Relaxed point defects in MgZnTe2 (P-4m2)

Each is one defect in a periodic cell, named by the atoms that it adds and removes. Nearby atoms may have rearranged, and its site needn't be the most stable one. Unless it was free, the lattice is the bulk crystal's, which may come from another functional.

Sn in place of one Te atom (Mg24SnTe47Zn24, charge -2), relaxed in r2SCAN+rVV10:
96
Lattice="0 8.8182 12.6376 8.8182 -13.2274 0 8.8182 13.2274 0" pbc="T T T"
Mg 8.815 -8.814 0.035
Mg 4.399 -4.406 0.007
Mg 8.81 -4.366 0.007
Mg 13.223 -4.407 0.005
Mg 4.357 0.043 0.028
Mg 8.809 0.026 0.002
Mg 13.257 0.036 0.025
Mg 4.362 4.37 0.016
Mg 13.26 4.369 0.016
Mg 8.808 13.226 0.04
Sn 8.832 -11.021 1.51
Te 8.802 -6.532 1.676
Te 4.397 -2.198 1.677
Te 8.817 -2.164 1.683
Te 13.24 -2.202 1.676
Te 4.405 2.209 1.722
Te 8.822 2.209 1.681
Te 13.231 2.205 1.713
Te 4.384 6.609 1.667
Te 8.807 6.584 1.672
Te 13.228 6.609 1.668
Te 8.819 10.948 1.679
Zn 1.994 2.207 3.039
Zn 15.649 2.212 3.015
Zn 6.605 2.205 3.128
Zn 11.04 2.199 3.129
Zn 6.618 -6.626 3.187
Zn 10.985 -6.626 3.176
Zn 6.6 -2.181 3.168
Zn 11.036 -2.185 3.165
Zn 6.587 6.606 3.152
Zn 11.022 6.601 3.153
Zn 6.639 11.048 3.187
Zn 11.001 11.045 3.185
Te 6.614 4.406 4.646
Te 11.009 4.402 4.647
Te 6.605 8.804 4.648
Te 11.019 8.802 4.648
Te 6.603 -4.386 4.654
Te 11.015 -4.389 4.652
Te 2.232 -0.014 4.675
Te 6.618 0.015 4.666
Te 11.019 0.01 4.666
Te 15.41 -0.007 4.666
Te 2.216 4.429 4.661
Te 15.405 4.423 4.658
Mg 8.808 -8.811 6.275
Mg 8.809 -4.414 6.33
Mg 4.4 -0.026 6.334
Mg 8.818 -0.006 6.341
Mg 13.242 -0.026 6.326
Mg 4.393 4.431 6.3
Mg 8.811 4.429 6.319
Mg 13.229 4.431 6.302
Mg 4.402 8.825 6.319
Mg 8.811 8.833 6.315
Mg 13.218 8.828 6.326
Mg 8.816 13.208 6.278
Te 8.812 -6.628 7.991
Te 8.815 -2.213 8.009
Te 4.39 2.219 7.963
Te 8.817 2.224 7.989
Te 13.244 2.216 7.961
Te 4.439 6.617 7.983
Te 8.814 6.634 8
Te 13.188 6.617 7.984
Te 4.393 11.009 8.012
Te 8.813 11.023 8.006
Te 13.238 11.01 8.023
Te 8.816 15.423 7.97
Zn 6.619 -2.219 9.533
Zn 11.015 -2.219 9.525
Zn 6.582 2.211 9.459
Zn 11.053 2.21 9.457
Zn 2.223 6.606 9.453
Zn 6.61 6.639 9.495
Zn 11.015 6.638 9.496
Zn 15.406 6.606 9.455
Zn 6.602 11.023 9.484
Zn 11.022 11.026 9.487
Zn 6.62 15.418 9.461
Zn 11.012 15.42 9.46
Te 6.609 0.04 10.937
Te 11.018 0.038 10.931
Te 2.198 8.766 10.943
Te 15.423 8.764 10.947
Te 2.202 4.396 10.955
Te 6.606 4.421 10.962
Te 11.018 4.42 10.963
Te 15.423 4.395 10.955
Te 6.59 8.829 10.99
Te 11.028 8.83 10.988
Te 6.593 13.229 10.972
Te 11.032 13.232 10.973
Mg 8.812 13.209 12.629
Mg 8.811 17.607 12.636

Sn in place of one Te atom (Mg24SnTe47Zn24), relaxed in r2SCAN+rVV10:
96
Lattice="0 8.8182 12.6376 8.8182 -13.2274 0 8.8182 13.2274 0" pbc="T T T"
Mg 4.429 -4.403 0.02
Mg 13.242 -4.412 0.018
Mg 8.812 -0.064 0.048
Mg 4.403 0.037 0.045
Mg 13.21 0.016 0.028
Mg 4.423 4.378 0.027
Mg 8.823 4.444 0.023
Mg 13.222 4.378 0.016
Mg 8.835 -4.67 0.082
Mg 8.833 9.046 0.07
Te 8.822 6.72 1.637
Te 8.818 -7.065 1.657
Te 8.823 -2.346 1.656
Te 4.407 -2.191 1.685
Te 13.237 -2.201 1.682
Te 4.442 2.212 1.735
Te 8.817 2.196 1.665
Te 13.198 2.202 1.714
Te 4.416 6.598 1.675
Te 13.237 6.598 1.668
Te 8.819 11.41 1.659
Sn 8.82 -10.962 2.003
Zn 11.019 6.638 3.144
Zn 6.613 -6.715 3.168
Zn 11.029 -6.728 3.155
Zn 6.621 -2.236 3.157
Zn 11.021 -2.245 3.156
Zn 2.244 2.233 3.235
Zn 6.648 2.207 3.175
Zn 10.997 2.193 3.157
Zn 15.388 2.22 3.22
Zn 6.634 6.637 3.153
Zn 6.623 11.106 3.176
Zn 11.019 11.122 3.172
Te 6.626 -4.469 4.609
Te 11.014 -4.479 4.603
Te 6.635 -0.02 4.645
Te 11.021 -0.025 4.639
Te 6.637 4.43 4.647
Te 11.001 4.422 4.631
Te 6.642 8.855 4.613
Te 10.997 8.858 4.603
Te 2.248 0.02 4.737
Te 15.396 0.009 4.734
Te 2.27 4.42 4.769
Te 15.366 4.409 4.758
Mg 8.823 -4.44 6.293
Mg 8.83 -0.008 6.319
Mg 8.825 4.428 6.333
Mg 4.419 8.79 6.27
Mg 8.823 8.821 6.322
Mg 13.212 8.783 6.265
Mg 8.812 17.625 6.343
Mg 4.461 0.009 6.362
Mg 13.19 0 6.361
Mg 4.482 4.437 6.384
Mg 13.147 4.414 6.373
Mg 8.82 13.233 6.352
Te 13.18 10.982 7.945
Te 8.827 -6.614 8.007
Te 8.819 -2.231 7.967
Te 4.417 2.218 8.03
Te 8.835 2.205 7.993
Te 13.245 2.208 8.029
Te 4.457 6.642 8.033
Te 8.822 6.622 8.018
Te 13.192 6.624 8.018
Te 4.451 10.983 7.956
Te 8.816 11.011 8.008
Te 8.825 15.434 8.035
Zn 6.564 -2.243 9.389
Zn 11.069 -2.228 9.401
Zn 6.631 2.227 9.479
Zn 11.039 2.22 9.481
Zn 2.225 6.599 9.478
Zn 6.642 6.619 9.543
Zn 11.008 6.606 9.527
Zn 15.427 6.585 9.461
Zn 6.622 11.003 9.5
Zn 11.011 11.003 9.496
Zn 6.634 15.44 9.53
Zn 11.022 15.442 9.521
Te 6.543 -0.041 10.882
Te 11.099 -0.031 10.894
Te 2.254 8.835 10.929
Te 15.364 8.82 10.916
Te 2.206 4.433 11.011
Te 6.657 4.386 11.015
Te 11.012 4.384 11.014
Te 15.461 4.433 11.007
Te 6.614 8.821 11.015
Te 11.005 8.811 11
Te 6.62 13.215 10.981
Te 11.023 13.217 10.976
Mg 8.815 -0.389 12.34
Mg 8.798 -4.042 12.411

Sn in place of one Te atom (Mg24SnTe47Zn24, charge -1, atomic moments summing to 0.5 μB), relaxed in r2SCAN+rVV10:
96
Lattice="0 8.8182 12.6376 8.8182 -13.2274 0 8.8182 13.2274 0" pbc="T T T"
Mg 8.807 -4.484 0.045
Mg 4.401 -4.403 0.012
Mg 13.221 -4.405 0.009
Mg 4.382 0.043 0.037
Mg 8.803 -0.007 0.025
Mg 13.22 0.032 0.032
Mg 4.388 4.379 0.027
Mg 8.812 4.424 0.009
Mg 13.227 4.377 0.022
Mg 8.81 8.909 0.034
Te 8.809 -6.749 1.64
Te 8.813 11.164 1.645
Te 4.399 -2.192 1.678
Te 8.812 -2.233 1.677
Te 13.226 -2.198 1.679
Te 4.423 2.215 1.731
Te 8.814 2.212 1.674
Te 13.207 2.208 1.721
Te 4.394 6.611 1.672
Te 13.22 6.609 1.67
Te 8.807 6.653 1.659
Sn 8.818 -11.018 1.791
Zn 6.619 -6.659 3.158
Zn 10.994 -6.647 3.159
Zn 6.602 -2.203 3.167
Zn 11.02 -2.208 3.167
Zn 2.135 2.224 3.16
Zn 6.625 2.218 3.159
Zn 11.01 2.205 3.15
Zn 15.495 2.21 3.152
Zn 6.602 6.632 3.158
Zn 11.01 6.628 3.155
Zn 6.626 11.081 3.165
Zn 11.003 11.085 3.166
Te 6.608 -4.424 4.63
Te 11.009 -4.421 4.636
Te 10.999 4.419 4.644
Te 6.618 8.841 4.629
Te 11.003 8.841 4.625
Te 2.239 0 4.707
Te 6.62 0.006 4.657
Te 11.012 0 4.656
Te 15.39 -0.006 4.707
Te 2.237 4.441 4.707
Te 6.62 4.427 4.65
Te 15.382 4.427 4.702
Mg 8.806 -4.419 6.313
Mg 4.424 -0.004 6.347
Mg 8.816 -0.004 6.332
Mg 13.205 -0.008 6.349
Mg 4.426 4.435 6.338
Mg 8.812 4.428 6.329
Mg 13.189 4.425 6.338
Mg 17.625 4.408 6.303
Mg 4.408 8.815 6.296
Mg 8.811 8.833 6.318
Mg 13.209 8.812 6.295
Mg 8.814 13.226 6.31
Te 8.808 -6.618 7.995
Te 8.809 -2.217 7.992
Te 4.395 2.221 7.997
Te 8.814 2.216 7.995
Te 13.228 2.215 8.003
Te 4.431 6.633 8.002
Te 8.808 6.633 8.004
Te 13.183 6.628 8
Te 4.416 11.001 7.99
Te 8.807 11.025 8.005
Te 13.204 11.002 7.987
Te 8.811 15.432 7.999
Zn 6.583 -2.214 9.462
Zn 11.035 -2.219 9.462
Zn 6.597 2.228 9.473
Zn 11.027 2.224 9.483
Zn 2.208 6.606 9.461
Zn 6.613 6.633 9.508
Zn 11 6.632 9.508
Zn 15.407 6.604 9.457
Zn 6.61 11.023 9.498
Zn 11.006 11.024 9.49
Zn 6.617 15.434 9.497
Zn 11.007 15.441 9.492
Te 6.568 0.008 10.92
Te 11.047 0.002 10.923
Te 2.226 8.806 10.937
Te 15.38 8.804 10.931
Te 2.194 4.42 10.978
Te 6.615 4.416 10.983
Te 11.005 4.417 10.986
Te 15.429 4.419 10.976
Te 6.597 8.828 10.997
Te 11.009 8.83 10.993
Te 6.6 13.23 10.982
Te 11.02 13.232 10.974
Mg 8.797 -4.218 12.533
Mg 8.805 -0.189 12.526

Sn in place of one Te atom (Mg24SnTe47Zn24, charge +1, atomic moments summing to 0.5 μB), relaxed in r2SCAN+rVV10:
96
Lattice="0 8.8182 12.6376 8.8182 -13.2274 0 8.8182 13.2274 0" pbc="T T T"
Mg 4.415 -4.409 0.015
Mg 13.226 -4.417 0.015
Mg 8.812 -0.056 0.035
Mg 4.426 0.009 0.044
Mg 13.166 -0.01 0.015
Mg 4.431 4.402 0.026
Mg 8.809 4.429 0.018
Mg 13.166 4.409 0.003
Mg 8.827 8.95 0.043
Mg 8.831 -4.592 0.059
Te 8.816 -6.93 1.723
Te 8.824 -2.313 1.667
Te 4.421 -2.207 1.692
Te 13.222 -2.211 1.681
Te 4.487 2.215 1.705
Te 8.81 2.193 1.668
Te 13.087 2.205 1.661
Te 4.415 6.605 1.686
Te 13.206 6.603 1.673
Te 8.812 6.678 1.653
Te 8.825 11.241 1.713
Sn 8.801 -10.866 2.087
Zn 15.234 2.225 3.12
Zn 6.557 -6.672 3.177
Zn 11.063 -6.676 3.197
Zn 6.632 -2.23 3.173
Zn 11.016 -2.235 3.168
Zn 6.66 2.21 3.196
Zn 10.946 2.194 3.205
Zn 2.332 2.25 3.19
Zn 6.63 6.631 3.166
Zn 10.993 6.629 3.158
Zn 6.589 11.056 3.179
Zn 11.062 11.069 3.2
Te 6.615 -4.456 4.63
Te 11.014 -4.453 4.638
Te 6.626 8.839 4.636
Te 11 8.837 4.637
Te 2.231 0.032 4.69
Te 6.629 -0.018 4.651
Te 11.015 -0.027 4.655
Te 15.418 0.03 4.651
Te 6.636 4.429 4.66
Te 11.002 4.425 4.651
Te 15.397 4.393 4.7
Te 2.259 4.418 4.752
Mg 8.81 -4.429 6.309
Mg 4.447 0.017 6.346
Mg 8.821 -0.005 6.325
Mg 13.216 0.011 6.328
Mg 8.821 4.407 6.344
Mg 4.415 8.8 6.3
Mg 8.812 8.811 6.333
Mg 13.212 8.781 6.291
Mg 8.811 13.247 6.332
Mg 8.812 17.643 6.349
Mg 4.483 4.431 6.393
Mg 13.176 4.4 6.352
Te 8.818 -6.602 8.021
Te 8.804 -2.221 7.976
Te 4.41 2.21 8.028
Te 8.824 2.191 8.007
Te 13.239 2.202 8.015
Te 4.427 6.641 8.042
Te 8.814 6.608 8.011
Te 13.206 6.608 8.011
Te 4.433 11.011 7.963
Te 8.796 11.025 7.985
Te 13.182 10.997 7.951
Te 8.814 15.443 8.013
Zn 6.568 -2.225 9.397
Zn 11.04 -2.206 9.398
Zn 6.619 2.232 9.483
Zn 11.038 2.221 9.473
Zn 2.208 6.613 9.498
Zn 6.635 6.62 9.529
Zn 11.003 6.596 9.505
Zn 15.418 6.583 9.472
Zn 6.612 11.02 9.498
Zn 10.992 11.018 9.469
Zn 6.624 15.443 9.511
Zn 11.008 15.451 9.503
Te 6.514 -0.038 10.908
Te 11.092 -0.029 10.92
Te 15.345 8.838 10.933
Te 2.202 4.432 10.997
Te 6.639 4.391 11.011
Te 11.012 4.383 10.999
Te 15.445 4.425 11.002
Te 6.617 8.823 10.994
Te 10.99 8.811 10.964
Te 2.249 8.865 10.958
Te 6.614 13.23 10.974
Te 10.991 13.227 10.953
Mg 8.788 -4.4 12.434
Mg 8.797 -0.044 12.356
